Relaxed point defects in PbAs2O6 (P-31m)

Each is one defect in a periodic cell, named by the atoms that it adds and removes. Nearby atoms may have rearranged, and its site needn't be the most stable one. Unless it was free, the lattice is the bulk crystal's, which may come from another functional.

One O vacancy (As16O47Pb8), relaxed in r2SCAN:
71
Lattice="0 -8.4683 -5.5277 0 -8.4683 5.5277 -9.7783 0 16.583" pbc="T T T"
O -1.899 -8.468 -1.72
O -0.954 -15.344 1.694
O -0.55 -12.721 1.668
O -0.931 -10.105 1.712
O -2.974 -8.468 1.746
O -0.931 -6.831 1.712
O -0.55 -4.216 1.668
O -0.954 -1.593 1.694
As -2.428 -9.894 2.756
As -2.428 -7.042 2.756
O -1.499 -14.318 3.752
O -1.492 -11.102 3.776
O -3.935 -10.093 3.779
O -1.829 -8.468 3.813
O -3.935 -6.844 3.779
O -1.492 -5.835 3.776
O -1.499 -2.618 3.752
Pb -2.468 -12.714 5.494
Pb -4.863 -8.468 5.516
Pb -2.468 -4.223 5.494
O -3.378 -14.344 7.227
O -5.456 -12.725 7.204
O -3.386 -11.081 7.225
O -5.825 -10.1 7.237
O -5.825 -6.837 7.237
O -3.386 -5.855 7.225
O -5.456 -4.212 7.204
O -3.378 -2.592 7.227
O -3.03 -8.468 7.271
As -4.904 -14.145 8.245
As -4.904 -2.791 8.245
As -4.891 -11.315 8.254
As -7.325 -9.881 8.273
As -2.449 -9.882 8.274
As -7.325 -7.055 8.273
As -2.449 -7.054 8.274
As -4.891 -5.621 8.254
O -6.42 -14.352 9.253
O -4.342 -12.73 9.286
O -6.398 -11.094 9.296
O -3.948 -10.134 9.309
O -6.766 -8.468 9.327
O -3.948 -6.803 9.309
O -6.398 -5.843 9.296
O -4.342 -4.206 9.286
O -6.42 -2.585 9.253
Pb -7.346 -12.699 11.017
Pb -4.788 -8.468 11.011
Pb -7.346 -4.238 11.017
O -8.288 -10.979 12.704
O -5.796 -10.024 12.746
O -5.796 -6.912 12.746
O -8.288 -5.958 12.704
O -8.265 -14.333 12.753
O -8.265 -2.604 12.753
As -9.768 -11.257 13.758
As -7.331 -9.774 13.816
As -7.331 -7.163 13.816
As -9.768 -5.679 13.758
O -8.841 -15.295 14.831
O -9.183 -12.678 14.786
O -8.862 -10.078 14.832
O -8.862 -6.859 14.832
O -9.183 -4.259 14.786
O -8.841 -1.642 14.831
O -6.734 -8.468 15.033
Pb -9.768 -8.468 16.55
O -7.898 -8.468 18.309
As -9.766 -11.317 19.303
As -9.766 -5.62 19.303
Pb -9.771 -8.468 21.981
